Relaxed structures from a DFT study of an O vacancy in amorphous In-Ga-Zn oxide (In:Ga:Zn = 4:1:1)

They can include metastable forms and reference structures, such as a clean host or a free molecule. Learned potentials proposed many of the starting structures, and made any amorphous part.

A periodic cell (Ga12In48O101Zn12, charge +2), relaxed in r2SCAN:
173
Lattice="13.0452 0 0 0 13.0452 0 0 0 13.0452" pbc="T T T"
O 9.582 2.342 0.248
O 3.284 8.376 0.23
O 9.912 5.343 0.276
O 6.068 10.258 0.316
Ga 2.488 12.614 0.308
O 5.413 5.956 0.413
O 7.565 8.077 0.36
In 12.582 11.497 0.507
O 7 3.363 0.557
O 12.405 4.153 0.576
O 0.831 9.628 0.672
O 2.247 1.382 0.833
O 0.35 6.765 0.752
O 8.598 11.186 0.796
O 10.75 8.009 1.079
In 6.644 12.149 1.108
Zn 10.521 0.878 1.313
In 4.434 4.336 1.407
O 2.355 4.503 1.415
In 4.342 9.916 1.394
O 12.463 1.502 1.548
In 8.703 4.107 1.529
In 11.49 6.014 1.607
Zn 6.439 6.876 1.839
O 1.448 12.101 1.823
O 4.561 12.075 1.81
O 7.56 0.872 1.85
In 7.906 9.537 1.866
In 1.699 7.965 1.952
Ga 12.348 3.248 2.262
O 11.851 11.018 2.384
O 10.532 3.599 2.593
O 7.991 5.866 2.562
O 6.002 8.672 2.604
In 1.332 0.964 2.725
Ga 6.442 2.088 2.653
O 4.737 2.704 2.658
In 11.244 9.017 2.925
O 2.99 9.44 2.921
Zn 1.003 10.576 2.886
O 12.876 5.09 3.024
Ga 1.677 4.735 3.136
O 10.1 0.461 3.175
O 5.286 5.489 3.167
O 7.015 11.217 3.167
O 2.299 6.555 3.323
O 0.782 2.867 3.436
O 7.688 3.348 3.375
O 0.278 8.768 3.394
O 10.987 6.91 3.467
O 9.108 8.934 3.48
In 4.541 12.627 3.75
In 8.186 12.88 3.804
O 6.138 0.851 4.13
In 11.418 12.195 4.115
Ga 6.634 4.711 4.205
In 9.055 6.595 4.207
O 0.094 0.253 4.329
O 2.956 0.825 4.289
In 9.677 2.952 4.368
In 6.106 9.597 4.469
Zn 3.873 2.724 4.619
O 2.775 4.381 4.622
In 3.938 6.282 4.553
Ga 3.119 9.601 4.805
O 1.578 10.85 4.783
In 12.149 5.824 4.854
O 11.427 10.214 4.888
O 4.465 10.932 4.982
Zn 0.008 2.301 5.196
O 10.2 4.87 5.196
O 4.582 8.196 5.212
O 8.485 1.468 5.298
O 7.237 6.054 5.312
O 5.762 3.505 5.409
In 9.434 9.726 5.478
O 9.096 11.864 5.47
O 11.172 2.25 5.63
In 0.238 9.285 5.624
In 1.637 12.722 5.688
O 9.321 7.641 5.997
O 7.362 9.815 6.047
In 6.578 1.574 6.119
O 0.081 4.371 6.089
O 12.426 7.453 6.074
O 2.282 8.799 6.277
O 6.215 12.584 6.618
O 0.972 1.435 6.665
O 3.524 2.85 6.719
O 3.913 5.77 6.747
In 2.074 4.414 6.766
In 9.826 0.962 6.875
Ga 7.732 11.53 6.897
Zn 4.585 11.665 6.991
O 11.635 12.979 7.038
In 11.124 3.903 7.075
In 7.707 6.973 7.183
In 5.234 4.152 7.433
In 4.032 7.841 7.364
O 2.903 12.542 7.364
In 10.876 7.626 7.459
O 10.242 9.722 7.483
O 0.278 10.413 7.5
O 9.408 2.839 7.696
Zn 2.778 1.459 7.795
O 6.617 2.552 7.945
O 4.308 9.986 7.947
O 10.475 5.607 8.026
O 8.65 12.774 8.033
Ga 12.823 1.054 8.096
In 11.535 11.266 8.193
O 6.017 7.734 8.289
In 2.155 9.967 8.296
O 6.998 5.29 8.413
O 12.147 2.721 8.494
O 7.592 10.503 8.58
O 1.788 4.769 8.885
O 8.899 7.695 8.851
O 2.613 7.967 8.95
In 8.397 3.832 9.137
O 12.24 7.584 9.07
Zn 5.825 9.627 9.125
O 1.443 1.472 9.239
Ga 9.04 9.488 9.234
O 4.383 3.119 9.254
Ga 5.832 2.051 9.563
O 12.4 12.824 9.577
O 5.71 0.264 9.662
Ga 6.501 6.679 9.845
In 1.117 6.786 9.796
In 7.573 12.321 9.787
O 10.514 10.509 9.885
In 0.39 3.309 9.989
In 11.001 5.975 9.996
O 2.185 10.879 10.171
Zn 11.813 9.086 10.323
In 1.44 12.788 10.357
O 9.937 4.24 10.506
In 3.337 4.389 10.479
O 5.071 5.646 10.529
O 7.143 2.846 10.7
O 6.134 10.834 10.697
O 12.826 5.219 10.849
O 5.754 8.194 10.944
Zn 11.19 0.459 11.042
O 0.607 8.463 11.1
O 8.97 0.019 11.152
O 7.703 6.011 11.152
O 8.519 9.511 11.195
O 12.184 2.141 11.434
O 10.814 7.503 11.386
In 4.808 12.245 11.351
O 3.194 0.442 11.542
O 2.474 6.108 11.463
O 1.772 3.314 11.612
Ga 6.812 9.39 11.92
In 2.068 9.676 11.947
In 6.368 4.541 11.964
In 4.306 7.055 12.026
In 9.725 11.12 12.083
In 10.875 3.621 12.225
O 11.611 10.182 12.208
O 0.804 12.66 12.338
Zn 3.26 2.17 12.423
O 4.434 3.636 12.359
In 9.08 7.147 12.422
O 6.229 0.276 12.481
In 7.827 1.575 12.454
O 3.413 11.104 12.733
In 1.125 5.043 12.774
In 12.342 8.319 12.809
Zn 0.364 1.582 12.868
O 11 12.75 12.855

A periodic cell (Ga12In48O101Zn12, charge +2), relaxed in HSE06:
173
Lattice="13.0452 0 0 0 13.0452 0 0 0 13.0452" pbc="T T T"
O 9.586 2.321 0.235
O 3.3 8.398 0.206
O 9.929 5.324 0.313
O 7.614 8.107 0.332
O 6.074 10.27 0.307
Ga 2.458 12.62 0.283
O 5.417 5.957 0.433
O 7.049 3.375 0.527
In 12.575 11.468 0.476
O 12.411 4.152 0.585
O 0.369 6.76 0.746
O 0.836 9.623 0.653
O 2.215 1.382 0.819
O 8.602 11.176 0.796
O 10.802 7.988 1.094
In 6.674 12.145 1.134
Zn 10.506 0.861 1.31
In 4.435 4.338 1.412
O 2.36 4.494 1.415
In 4.345 9.938 1.371
O 12.443 1.497 1.558
In 8.706 4.099 1.553
In 11.517 6.016 1.614
O 1.447 12.112 1.811
O 4.601 12.058 1.831
O 7.558 0.867 1.91
Zn 6.451 6.871 1.862
In 1.704 7.967 1.942
In 7.925 9.534 1.867
Ga 12.331 3.24 2.269
O 11.89 10.973 2.354
O 10.512 3.548 2.618
O 8.018 5.876 2.557
O 6.032 8.676 2.598
In 1.315 0.962 2.717
Ga 6.443 2.075 2.708
O 4.753 2.718 2.658
In 11.256 8.988 2.933
O 2.997 9.437 2.891
Zn 1.004 10.566 2.857
O 12.868 5.083 3.04
Ga 1.669 4.737 3.127
O 10.095 0.368 3.159
O 5.286 5.49 3.19
O 7.044 11.204 3.171
O 2.311 6.551 3.289
O 0.761 2.854 3.437
O 7.678 3.363 3.398
O 0.286 8.748 3.389
O 10.98 6.885 3.471
O 9.135 8.94 3.47
In 4.523 12.63 3.748
In 8.191 12.864 3.824
In 11.445 12.156 4.051
O 6.114 0.84 4.163
Ga 6.61 4.699 4.238
In 9.056 6.585 4.218
O 0.083 0.238 4.318
O 2.939 0.82 4.271
In 9.66 2.985 4.413
In 3.92 6.287 4.541
In 6.1 9.604 4.453
Zn 3.853 2.737 4.629
O 2.752 4.397 4.62
Ga 3.11 9.595 4.778
O 1.568 10.842 4.759
In 12.14 5.822 4.867
O 11.421 10.214 4.868
O 4.455 10.924 4.952
Zn 13.034 2.284 5.202
O 10.203 4.878 5.218
O 4.569 8.193 5.191
O 8.483 1.472 5.303
O 7.255 6.027 5.329
O 5.738 3.485 5.418
In 9.423 9.725 5.471
O 9.051 11.842 5.489
In 0.234 9.278 5.608
O 11.154 2.27 5.654
In 1.625 12.706 5.663
O 9.307 7.642 5.997
O 7.346 9.798 6.029
In 6.578 1.545 6.134
O 0.083 4.392 6.106
O 12.393 7.468 6.063
O 2.273 8.798 6.248
O 6.186 12.571 6.625
O 0.938 1.388 6.663
O 3.483 2.873 6.734
O 3.915 5.775 6.732
In 2.069 4.444 6.775
In 9.8 0.986 6.907
Ga 7.709 11.527 6.889
Zn 4.559 11.639 6.968
In 11.139 3.907 7.1
O 11.585 13.002 7.092
In 7.692 6.991 7.183
In 4.026 7.845 7.342
O 2.891 12.539 7.319
In 5.223 4.146 7.426
In 10.862 7.627 7.466
O 10.249 9.723 7.459
O 0.283 10.418 7.471
O 9.423 2.86 7.74
Zn 2.737 1.441 7.756
O 6.605 2.558 7.917
O 4.281 9.97 7.943
O 10.504 5.611 8.049
O 8.583 12.815 8.019
Ga 12.81 1.052 8.115
In 11.547 11.256 8.172
O 5.999 7.726 8.286
In 2.134 9.942 8.288
O 7.014 5.303 8.424
O 12.178 2.736 8.505
O 7.585 10.516 8.567
O 8.888 7.721 8.83
O 1.802 4.785 8.889
O 2.586 7.953 8.904
O 12.239 7.585 9.075
Zn 5.812 9.629 9.125
O 1.45 1.464 9.243
In 8.428 3.885 9.163
Ga 9.04 9.511 9.217
O 4.432 3.186 9.261
Ga 5.861 2.087 9.552
O 12.423 12.817 9.578
O 5.736 0.312 9.719
Ga 6.504 6.681 9.848
In 1.126 6.79 9.808
In 7.564 12.319 9.779
O 10.537 10.507 9.851
In 0.416 3.313 9.992
In 11.045 5.977 10.007
O 2.134 10.859 10.158
Zn 11.804 9.08 10.332
In 1.452 12.78 10.348
O 9.963 4.27 10.536
In 3.353 4.417 10.48
O 5.083 5.663 10.562
O 7.171 2.873 10.689
O 6.103 10.855 10.685
O 12.862 5.229 10.844
Zn 11.217 0.454 11.038
O 5.776 8.197 10.951
O 8.954 0.007 11.148
O 0.614 8.456 11.11
O 7.703 6.003 11.16
O 8.506 9.602 11.15
O 12.193 2.154 11.438
O 10.802 7.481 11.403
In 4.84 12.285 11.392
O 3.193 0.436 11.547
O 2.497 6.122 11.474
O 1.8 3.348 11.591
Ga 6.828 9.411 11.912
In 2.073 9.68 11.943
In 6.368 4.543 11.972
In 4.331 7.063 12.044
In 9.715 11.13 12.082
In 10.876 3.61 12.245
O 11.586 10.158 12.206
O 0.789 12.645 12.318
In 7.832 1.591 12.425
Zn 3.246 2.18 12.42
O 4.446 3.635 12.377
In 9.084 7.085 12.439
O 6.251 0.29 12.532
O 3.404 11.121 12.73
In 1.14 5.044 12.772
In 12.351 8.309 12.805
O 11.008 12.733 12.843
Zn 0.333 1.555 12.882

A periodic cell (Ga12In48O101Zn12, charge +2), relaxed in r2SCAN:
173
Lattice="13.0452 0 0 0 13.0452 0 0 0 13.0452" pbc="T T T"
O 9.552 2.351 0.233
O 3.281 8.381 0.22
O 9.9 5.349 0.265
O 6.05 10.277 0.288
Ga 2.447 12.63 0.274
O 5.415 5.965 0.406
O 7.556 8.086 0.353
In 12.574 11.519 0.493
O 6.974 3.364 0.575
O 12.398 4.168 0.556
O 0.34 6.782 0.736
O 0.821 9.645 0.659
O 2.273 1.393 0.831
O 8.588 11.197 0.805
O 10.738 8.017 1.066
In 6.629 12.152 1.118
Zn 10.524 0.917 1.294
In 4.437 4.345 1.403
O 2.354 4.514 1.402
In 4.339 9.917 1.392
O 12.477 1.525 1.513
In 8.697 4.106 1.518
In 11.483 6.022 1.588
Zn 6.442 6.886 1.831
O 4.559 12.045 1.84
O 1.405 12.117 1.786
O 7.568 0.873 1.851
In 1.691 7.967 1.94
In 7.906 9.545 1.86
Ga 12.349 3.262 2.248
O 11.829 11.025 2.36
Ga 6.442 2.099 2.632
O 10.531 3.597 2.577
O 7.986 5.866 2.559
O 5.993 8.685 2.589
In 1.33 0.97 2.718
O 4.733 2.711 2.655
In 11.237 9.023 2.911
O 2.976 9.444 2.909
Zn 1.011 10.58 2.861
O 12.874 5.096 3.007
Ga 1.677 4.742 3.124
O 10.107 0.484 3.159
O 5.287 5.495 3.159
O 7.02 11.222 3.172
O 2.294 6.562 3.314
O 0.782 2.873 3.424
O 7.693 3.349 3.37
O 0.271 8.779 3.374
O 10.988 6.913 3.452
O 9.105 8.931 3.471
In 4.545 12.633 3.763
In 8.192 12.892 3.791
O 6.138 0.865 4.123
In 11.414 12.2 4.09
Ga 6.643 4.72 4.192
In 9.058 6.598 4.199
O 0.088 0.258 4.319
O 2.949 0.827 4.279
In 9.682 2.95 4.357
In 3.936 6.285 4.54
In 6.103 9.604 4.458
Zn 3.881 2.732 4.606
O 2.775 4.387 4.608
In 12.148 5.825 4.841
Ga 3.115 9.603 4.793
O 1.576 10.857 4.761
O 11.425 10.22 4.872
O 4.461 10.932 4.985
Zn 0.008 2.31 5.184
O 10.202 4.871 5.183
O 4.578 8.199 5.196
O 8.488 1.47 5.295
O 7.237 6.066 5.302
O 5.773 3.518 5.403
In 9.433 9.729 5.465
O 9.1 11.866 5.455
O 11.173 2.255 5.627
In 0.235 9.29 5.601
In 1.632 12.721 5.679
O 9.326 7.644 5.988
O 7.363 9.815 6.032
In 6.58 1.581 6.11
O 0.086 4.372 6.077
O 12.428 7.458 6.056
O 2.275 8.801 6.261
O 0.98 1.442 6.648
O 6.211 12.588 6.616
O 3.535 2.857 6.699
O 3.914 5.772 6.734
In 2.08 4.419 6.752
In 9.823 0.97 6.879
Ga 7.731 11.529 6.879
Zn 4.58 11.665 6.988
O 11.633 12.995 7.05
In 11.128 3.906 7.069
In 7.708 6.98 7.173
In 4.028 7.841 7.347
In 5.242 4.158 7.424
In 10.882 7.635 7.446
O 2.895 12.544 7.364
O 10.237 9.726 7.471
O 0.279 10.424 7.473
O 9.407 2.849 7.691
Zn 2.79 1.468 7.773
O 6.614 2.545 7.944
O 4.3 9.98 7.929
O 10.499 5.618 8.014
O 8.644 12.769 8.024
Ga 12.842 1.066 8.082
In 11.534 11.265 8.174
O 6.011 7.728 8.277
In 2.147 9.962 8.279
O 7.004 5.29 8.405
O 12.157 2.725 8.489
O 7.574 10.495 8.561
O 8.896 7.7 8.842
O 1.798 4.776 8.873
O 2.607 7.967 8.933
In 8.392 3.826 9.141
O 12.234 7.612 9.063
Zn 5.807 9.616 9.119
O 1.465 1.497 9.225
O 4.378 3.132 9.241
Ga 9.03 9.496 9.225
O 12.485 12.796 9.544
Ga 5.821 2.058 9.563
O 5.669 0.276 9.679
In 7.519 12.311 9.747
Ga 6.504 6.677 9.834
In 1.11 6.802 9.789
O 10.498 10.537 9.869
In 0.412 3.336 9.969
In 11.003 5.989 9.987
O 2.214 10.868 10.159
Zn 11.792 9.108 10.319
In 1.522 12.793 10.314
O 9.946 4.249 10.489
In 3.341 4.398 10.477
O 5.076 5.648 10.524
O 7.134 2.85 10.702
O 6.103 10.828 10.682
O 12.843 5.247 10.826
O 5.755 8.192 10.931
Zn 11.537 0.402 11.116
O 7.706 6.012 11.145
O 0.597 8.481 11.092
O 8.513 9.506 11.184
O 8.745 12.99 11.25
O 12.236 2.194 11.436
O 10.812 7.514 11.377
In 4.813 12.242 11.389
O 3.191 0.448 11.535
O 2.477 6.119 11.453
O 1.778 3.313 11.626
Ga 6.805 9.397 11.906
In 2.068 9.676 11.94
In 6.375 4.545 11.966
In 4.31 7.06 12.018
In 9.684 11.16 12.063
In 10.855 3.613 12.214
O 11.585 10.21 12.198
O 0.765 12.712 12.284
Zn 3.316 2.163 12.419
O 4.437 3.656 12.351
In 9.074 7.163 12.411
In 7.782 1.544 12.46
O 6.076 0.364 12.588
O 3.386 11.12 12.74
In 1.123 5.064 12.761
In 12.329 8.345 12.801
O 10.981 12.774 12.824
Zn 0.459 1.706 12.867

A periodic cell (Ga12In48O101Zn12, charge +2), relaxed in HSE06:
173
Lattice="13.0452 0 0 0 13.0452 0 0 0 13.0452" pbc="T T T"
O 9.56 2.333 0.224
O 3.298 8.403 0.195
O 9.923 5.329 0.3
O 7.606 8.12 0.322
O 6.053 10.293 0.272
Ga 2.416 12.635 0.251
O 5.418 5.968 0.427
O 7.025 3.377 0.545
In 12.567 11.492 0.463
O 12.408 4.164 0.568
O 0.827 9.638 0.641
O 0.359 6.776 0.731
O 2.242 1.393 0.821
O 8.592 11.185 0.801
O 10.788 7.995 1.08
In 6.66 12.149 1.14
Zn 10.511 0.898 1.29
In 4.438 4.35 1.408
O 2.359 4.501 1.403
In 4.346 9.935 1.37
O 12.457 1.521 1.525
In 8.702 4.102 1.541
In 11.511 6.024 1.597
O 1.395 12.127 1.77
O 7.566 0.871 1.902
Zn 6.454 6.881 1.853
In 1.696 7.971 1.93
In 7.929 9.542 1.86
O 4.6 12.027 1.86
Ga 12.33 3.254 2.26
O 11.87 10.978 2.332
O 8.02 5.885 2.545
O 10.511 3.548 2.607
O 6.024 8.691 2.578
In 1.311 0.966 2.712
Ga 6.446 2.088 2.683
O 4.753 2.73 2.656
Zn 1.003 10.571 2.834
In 11.249 8.993 2.919
O 2.983 9.438 2.879
O 12.867 5.089 3.026
O 10.102 0.386 3.139
Ga 1.668 4.743 3.115
O 5.29 5.497 3.182
O 7.051 11.21 3.172
O 2.309 6.556 3.275
O 0.758 2.859 3.428
O 7.681 3.369 3.391
O 0.277 8.757 3.37
O 10.981 6.889 3.457
O 9.13 8.937 3.463
In 4.532 12.636 3.76
In 8.198 12.877 3.811
In 11.439 12.159 4.029
O 6.12 0.855 4.148
Ga 6.614 4.704 4.231
In 9.057 6.591 4.207
O 0.079 0.238 4.307
O 2.935 0.818 4.26
In 9.663 2.988 4.406
In 6.098 9.61 4.44
In 3.919 6.291 4.527
Zn 3.86 2.745 4.614
O 2.753 4.402 4.607
O 1.567 10.847 4.736
Ga 3.106 9.596 4.763
In 12.138 5.824 4.856
O 11.418 10.221 4.853
O 4.451 10.922 4.951
Zn 13.031 2.292 5.193
O 10.205 4.882 5.209
O 4.568 8.195 5.174
O 8.486 1.478 5.3
O 7.257 6.036 5.318
O 5.747 3.494 5.416
In 9.421 9.73 5.459
O 9.054 11.851 5.48
In 0.232 9.28 5.585
O 11.154 2.274 5.653
In 1.621 12.702 5.653
O 12.393 7.472 6.048
O 9.309 7.646 5.987
O 7.346 9.802 6.013
In 6.578 1.552 6.125
O 0.087 4.393 6.096
O 2.268 8.794 6.228
O 0.943 1.391 6.646
O 6.175 12.575 6.607
O 3.492 2.881 6.714
O 3.917 5.777 6.718
In 2.075 4.451 6.762
In 9.792 0.992 6.912
Ga 7.702 11.53 6.87
Zn 4.552 11.638 6.961
In 11.141 3.908 7.099
O 11.577 13.017 7.109
In 7.694 6.995 7.173
In 4.022 7.843 7.324
O 2.886 12.545 7.315
In 5.231 4.153 7.42
O 10.248 9.728 7.446
O 0.288 10.426 7.443
In 10.864 7.635 7.454
Zn 2.748 1.454 7.734
O 9.422 2.868 7.74
O 6.6 2.551 7.918
O 4.272 9.963 7.921
O 10.522 5.62 8.04
O 8.554 12.824 8.011
Ga 12.829 1.061 8.101
In 11.552 11.252 8.152
O 5.994 7.72 8.274
In 2.128 9.935 8.273
O 7.018 5.301 8.416
O 12.188 2.738 8.503
O 7.567 10.511 8.545
O 8.886 7.73 8.818
O 1.812 4.79 8.879
O 2.58 7.95 8.886
O 12.233 7.61 9.068
Zn 5.795 9.618 9.111
O 1.476 1.491 9.229
In 8.421 3.877 9.17
Ga 9.03 9.523 9.207
O 4.426 3.198 9.25
O 12.518 12.786 9.542
Ga 5.847 2.091 9.554
O 5.686 0.32 9.733
In 7.502 12.31 9.747
Ga 6.507 6.681 9.84
In 1.119 6.806 9.801
O 10.525 10.535 9.834
In 0.441 3.34 9.972
In 11.047 5.989 10.001
O 2.17 10.849 10.145
Zn 11.781 9.099 10.328
In 1.542 12.787 10.305
O 9.971 4.277 10.523
In 3.357 4.426 10.48
O 5.088 5.664 10.557
O 7.158 2.875 10.692
O 6.065 10.844 10.663
O 12.877 5.253 10.824
O 5.777 8.194 10.938
Zn 11.587 0.399 11.115
O 0.604 8.474 11.101
O 8.498 9.602 11.135
O 7.707 6.005 11.154
O 8.718 12.984 11.249
O 12.254 2.208 11.442
O 10.797 7.495 11.393
In 4.841 12.273 11.432
O 3.191 0.443 11.544
O 2.498 6.133 11.464
O 1.806 3.347 11.606
Ga 6.821 9.418 11.895
In 2.073 9.679 11.935
In 6.376 4.548 11.973
In 4.335 7.068 12.036
In 9.675 11.173 12.06
In 10.861 3.601 12.234
O 11.561 10.187 12.197
O 0.75 12.702 12.262
In 7.787 1.558 12.439
Zn 3.298 2.176 12.419
O 4.45 3.656 12.369
In 9.081 7.1 12.433
O 6.104 0.37 12.63
O 3.374 11.136 12.737
In 1.139 5.064 12.762
In 12.337 8.336 12.796
O 10.992 12.759 12.806
Zn 0.433 1.692 12.889

A periodic cell (Ga12In48O101Zn12, charge +2), relaxed in r2SCAN:
173
Lattice="13.0452 0 0 0 13.0452 0 0 0 13.0452" pbc="T T T"
O 9.577 2.337 0.246
O 3.302 8.384 0.185
O 9.939 5.325 0.272
O 6.074 10.274 0.315
Ga 2.474 12.622 0.283
O 5.417 5.971 0.391
O 7.569 8.095 0.351
O 6.997 3.369 0.544
In 12.573 11.498 0.507
O 12.426 4.133 0.557
O 0.35 6.764 0.723
O 0.829 9.623 0.657
O 2.224 1.391 0.81
O 8.604 11.205 0.822
O 10.747 7.996 1.067
In 6.644 12.163 1.108
Zn 10.501 0.868 1.323
In 4.449 4.338 1.376
O 2.366 4.491 1.387
In 4.335 9.925 1.37
O 12.447 1.486 1.548
In 8.704 4.099 1.518
In 11.506 6.007 1.591
Zn 6.44 6.88 1.823
O 1.439 12.103 1.804
O 4.561 12.082 1.799
O 7.564 0.873 1.866
In 1.699 7.964 1.924
In 7.894 9.546 1.867
Ga 12.346 3.237 2.245
O 11.843 11.009 2.387
O 8.008 5.873 2.525
O 4.737 2.711 2.644
O 10.534 3.589 2.591
O 5.992 8.673 2.59
In 1.325 0.961 2.712
Ga 6.44 2.091 2.651
In 11.235 9.007 2.918
O 2.978 9.448 2.894
Zn 1.005 10.57 2.863
O 12.885 5.083 2.994
Ga 1.687 4.726 3.103
O 5.284 5.49 3.141
O 10.092 0.449 3.191
O 6.998 11.215 3.176
O 2.299 6.55 3.287
O 0.775 2.861 3.425
O 7.689 3.353 3.373
O 0.271 8.764 3.374
O 10.99 6.899 3.456
O 9.102 8.917 3.479
In 4.537 12.623 3.74
In 8.175 12.87 3.813
O 6.124 0.859 4.131
In 11.413 12.181 4.124
Ga 6.621 4.711 4.189
In 9.056 6.584 4.192
O 0.082 0.251 4.317
O 2.949 0.824 4.27
In 9.674 2.937 4.365
In 3.931 6.278 4.527
In 6.09 9.588 4.46
Zn 3.872 2.725 4.607
O 2.767 4.378 4.598
In 12.157 5.792 4.821
Ga 3.111 9.601 4.783
O 1.567 10.853 4.762
O 11.406 10.195 4.906
O 4.455 10.931 4.971
Zn 13.039 2.3 5.186
O 10.203 4.864 5.192
O 4.552 8.197 5.181
O 8.476 1.454 5.303
O 7.211 6.091 5.257
O 5.757 3.52 5.4
In 9.414 9.692 5.486
O 9.065 11.818 5.473
O 11.161 2.251 5.64
In 0.238 9.284 5.596
In 1.632 12.726 5.666
O 12.475 7.422 6.034
O 9.323 7.605 6.014
In 6.561 1.573 6.112
O 0.072 4.362 6.086
O 7.342 9.754 6.054
O 2.265 8.812 6.259
O 6.209 12.573 6.609
O 0.952 1.426 6.654
O 3.522 2.843 6.702
In 2.075 4.413 6.748
O 3.89 5.765 6.715
In 9.811 0.977 6.894
Ga 7.715 11.509 6.898
Zn 4.573 11.665 6.987
O 11.608 12.958 7.022
In 11.111 3.92 7.078
In 7.607 7.047 7.115
In 3.981 7.839 7.346
In 5.244 4.177 7.427
In 10.941 7.585 7.399
O 2.881 12.536 7.35
O 10.188 9.614 7.53
O 0.228 10.383 7.49
O 9.402 2.857 7.696
Zn 2.762 1.458 7.773
O 6.617 2.557 7.923
O 4.271 10.003 7.943
O 10.431 5.636 8.047
O 8.662 12.748 8.031
Ga 12.803 1.047 8.083
O 5.912 7.728 8.231
In 11.485 11.246 8.179
In 2.126 9.987 8.277
O 7.007 5.307 8.368
O 12.146 2.726 8.482
O 7.558 10.507 8.572
O 1.794 4.779 8.864
O 2.573 7.988 8.932
O 8.496 7.685 8.991
In 8.398 3.878 9.128
O 12.219 7.572 9.061
Zn 5.79 9.61 9.115
O 1.432 1.466 9.221
O 4.393 3.145 9.232
Ga 8.98 9.461 9.256
Ga 5.84 2.072 9.545
O 12.378 12.82 9.557
O 5.712 0.287 9.656
In 1.115 6.787 9.788
Ga 6.669 6.759 9.807
In 7.563 12.319 9.782
O 10.488 10.495 9.871
In 0.41 3.312 9.966
In 11.012 5.963 10.015
O 2.151 10.882 10.159
Zn 11.799 9.093 10.306
In 1.419 12.79 10.344
O 9.971 4.212 10.487
In 3.379 4.435 10.456
O 5.142 5.688 10.494
O 7.154 2.86 10.68
O 6.111 10.854 10.687
O 12.845 5.228 10.837
O 5.814 8.22 10.905
Zn 11.18 0.462 11.028
O 8.965 0.032 11.143
O 0.585 8.469 11.082
O 7.757 5.98 11.179
O 8.514 9.581 11.204
In 4.803 12.272 11.342
O 12.2 2.134 11.417
O 2.497 6.134 11.441
O 10.786 7.518 11.365
O 3.177 0.451 11.528
O 1.799 3.345 11.57
In 6.375 4.56 11.94
Ga 6.815 9.424 11.913
In 2.063 9.675 11.927
In 4.352 7.077 11.971
In 9.718 11.144 12.094
In 10.883 3.599 12.221
O 11.598 10.19 12.207
O 4.444 3.641 12.333
O 0.788 12.653 12.323
In 7.821 1.593 12.427
Zn 3.244 2.189 12.398
O 6.227 0.291 12.482
In 9.088 7.129 12.459
In 1.144 5.046 12.748
O 3.404 11.113 12.717
In 12.332 8.324 12.793
Zn 0.345 1.568 12.867
O 10.997 12.761 12.853
